Relaxed structures: F-43m CdSe(110) on Fd-3m C(110)

1 cell of CdSe(110) on 3 of C(110), with [1-10] along [1-1-2]; the film is strained by +0.9% and +0.9% in the plane and −0.8% along its normal. The learned potential PET-MAD placed the film on the substrate, for up to three pairs of terminations. DFT then relaxed up to 6 Å on each side of the interface, with the rest of the substrate held and the rest of the film rigid, and the same atoms of each slab alone.

The strained slab of F-43m CdSe(110) alone (11 Cd and 11 Se atoms), relaxed in r2SCAN+rVV10:
22
Lattice="2.5165 3.5588 0 -5.0329 3.5588 0 0 0 35.84" pbc="T T F"
Se -3.66 3.659 7.05
Cd 1.653 2.572 7.77
Cd -2.496 2.843 9.249
Se 0.001 3.744 9.401
Cd 1.292 2.832 11.544
Se -3.757 3.732 11.46
Cd -2.518 2.856 13.632
Se -0.022 3.758 13.631
Cd 1.257 2.856 15.775
Se -3.796 3.758 15.774
Cd -2.518 2.856 17.918
Se -0.022 3.758 17.917
Cd 1.257 2.856 20.061
Se -3.796 3.758 20.059
Cd -2.518 2.856 22.204
Se -0.022 3.758 22.202
Cd 1.289 2.835 24.291
Se -3.76 3.735 24.373
Se -0.005 3.745 26.435
Cd -2.502 2.844 26.588
Cd 1.649 2.576 28.07
Se -3.661 3.662 28.79
